Relaxed structures from a DFT study of an interstitial O2 molecule in amorphous Ga2O3

They can include metastable forms and reference structures, such as a clean host or a free molecule. Learned potentials proposed many of the starting structures, and made any amorphous part.

A periodic cell (Ga72O110, charge -2), relaxed in HSE06:
182
Lattice="12.8193 0 0 0 12.8193 0 0 0 12.8193" pbc="T T T"
O 3.806 7.95 0.106
O 12.133 9.598 0.12
Ga 8.282 9.274 0.192
O 10.647 2.371 0.291
Ga 11.487 4.022 0.349
O 2.829 12.664 0.306
O 8.105 3.78 0.498
O 6.235 7.92 0.461
Ga 6.517 1.717 0.635
O 1.74 9.966 0.642
O 5.761 0.03 0.691
Ga 1.648 1.193 0.698
O 8.267 11.092 0.719
O 10.541 12.267 0.848
Ga 1.859 4.677 0.868
Ga 4.777 6.497 0.907
Ga 3.192 11.014 1.068
O 6.613 5.516 1.339
O 0.864 7.323 1.27
O 8.824 7.761 1.312
O 0.118 0.395 1.438
O 2.015 2.843 1.424
O 6.636 8.935 1.432
Ga 10.548 7.01 1.478
Ga 11.207 1.159 1.563
O 10.844 5.172 1.722
O 3.558 5.389 1.735
Ga 0.255 9.108 1.798
Ga 7.241 7.072 2.113
Ga 9.13 12.01 2.149
O 4.706 10.689 2.172
O 6.547 2.347 2.336
Ga 7.322 4.015 2.254
O 12.017 2.878 2.44
O 11.432 8.221 2.51
O 1.028 4.984 2.561
Ga 5.532 12.368 2.581
O 5.307 7.256 2.761
O 12.373 10.601 2.796
O 9.88 0.793 2.942
O 4.344 1.062 2.86
Ga 1.048 3.075 3.027
O 2.334 11.487 2.957
Ga 0.5 12.2 3.003
O 7.332 12.216 3.032
Ga 5.327 9.134 3.069
Ga 1.369 6.732 3.238
O 1.482 8.624 3.224
O 8.833 3.956 3.334
Ga 10.768 3.986 3.321
O 1.592 1.122 3.454
Ga 4.195 5.398 3.502
O 9.451 10.735 3.482
Ga 5.076 2.653 3.563
O 5.843 4.437 3.639
Ga 10.958 9.605 3.722
O 7.954 6.678 3.771
Ga 3.162 0.135 4.02
O 3.5 3.639 4.097
O 6.946 9.416 4.079
Ga 2.362 9.888 4.129
O 2.894 6.404 4.4
O 4.079 9.212 4.443
Ga 7.814 11.039 4.416
O 4.841 12.133 4.532
O 12.438 0.064 4.556
Ga 8.644 5.212 4.655
O 10.51 5.393 4.679
Ga 9.751 1.247 4.755
Ga 8.12 8.169 4.841
O 10.924 2.717 4.868
O 0.968 3.164 4.92
O 9.934 8.309 4.86
O 0.392 6.82 5.006
Ga 0.829 1.292 5.275
O 5.713 2.096 5.268
O 1.583 10.912 5.34
O 11.615 10.056 5.458
Ga 5.853 0.313 5.678
Ga 2.59 3.696 5.681
O 2.509 0.632 5.782
O 8.428 2.063 5.758
Ga 11.65 6.318 5.791
O 7.418 12.196 5.82
Ga 11.798 11.821 5.906
O 10.103 12.6 5.927
O 7.578 4.933 6.072
Ga 1.887 6.834 6.165
Ga 4.229 8.733 6.214
Ga 6.513 3.397 6.281
O 8.592 9.988 6.299
O 7.308 7.649 6.428
Ga 11.591 3.194 6.497
O 2.431 8.582 6.487
Ga 10.384 9.201 6.561
O 12.33 4.834 6.761
O 2.377 5.141 6.833
O 5.492 9.905 6.836
O 12.781 1.824 6.922
O 5.202 4.589 6.99
Ga 6.335 6.128 7.041
O 10.892 7.426 7.136
Ga 1.547 10.545 7.076
O 3.213 2.746 7.182
Ga 8.808 11.775 7.192
O 4.815 7.32 7.302
O 0.128 11.911 7.348
O 4.966 0.273 7.368
Ga 7.193 9.296 7.381
Ga 3.179 0.907 7.474
Ga 8.822 2.104 7.535
O 10.338 3.102 7.9
O 3.127 11.172 7.917
Ga 5.198 11.363 7.932
O 7.216 2.884 7.954
O 10.447 10.544 7.961
O 0.897 6.884 8.082
Ga 3.623 4.256 8.25
O 8.957 0.445 8.329
Ga 0.58 5.088 8.32
O 7.206 11.16 8.283
O 0.629 9.809 8.545
Ga 0.176 1.178 8.63
O 6.756 5.829 8.851
Ga 10.932 6.841 8.895
Ga 12.015 11.036 8.894
O 2.001 0.808 8.974
Ga 4.3 7.414 9.088
O 7.549 8.794 9.108
O 11.701 0.067 9.299
Ga 6.653 3.995 9.299
O 1.74 4.077 9.285
O 11.727 5.208 9.298
O 3.694 5.747 9.442
Ga 0.945 8.189 9.38
O 2.909 8.565 9.373
O 4.9 3.373 9.527
Ga 3.177 10.345 9.583
O 5.01 10.66 9.647
Ga 10.921 3.544 9.737
O 9.341 6.702 9.747
Ga 10.024 0.491 9.833
O 12.514 2.595 9.801
O 11.846 8.07 9.908
Ga 7.335 7.187 10.032
Ga 6.938 10.422 10.016
O 9.734 2.195 10.366
O 5.466 7.826 10.422
O 2.06 11.241 10.734
Ga 2.356 0.236 10.82
O 7.606 3.827 10.812
O 12.128 10.838 10.848
O 4.187 0.624 10.857
Ga 1.123 3.209 10.918
O 6.746 12.097 10.979
Ga 4.498 2.447 11.078
O 9.586 12.062 11.067
Ga 3.571 5.171 11.177
O 1.16 8.452 11.269
Ga 9.533 5.991 11.432
O 2.988 3.427 11.489
O 10.345 4.348 11.546
Ga 11.342 8.484 11.627
O 7.023 9.531 11.636
O 1.267 1.416 11.669
O 7.764 6.383 11.693
Ga 0.835 10.226 11.823
O 9.801 9.503 11.922
Ga 5.13 12.162 11.897
Ga 9.052 2.769 12.041
Ga 5.198 8.89 11.96
O 5.113 5.548 12.081
O 2.223 5.84 12.217
Ga 10.805 11.105 12.224
Ga 8.118 12.302 12.157
Ga 6.812 4.74 12.277
O 4.35 10.546 12.273
O 5.622 2.874 12.409
O 10.837 6.904 12.435
O 0.35 4.059 12.459
O 8.118 1.218 12.681
Ga 2.012 7.628 12.709
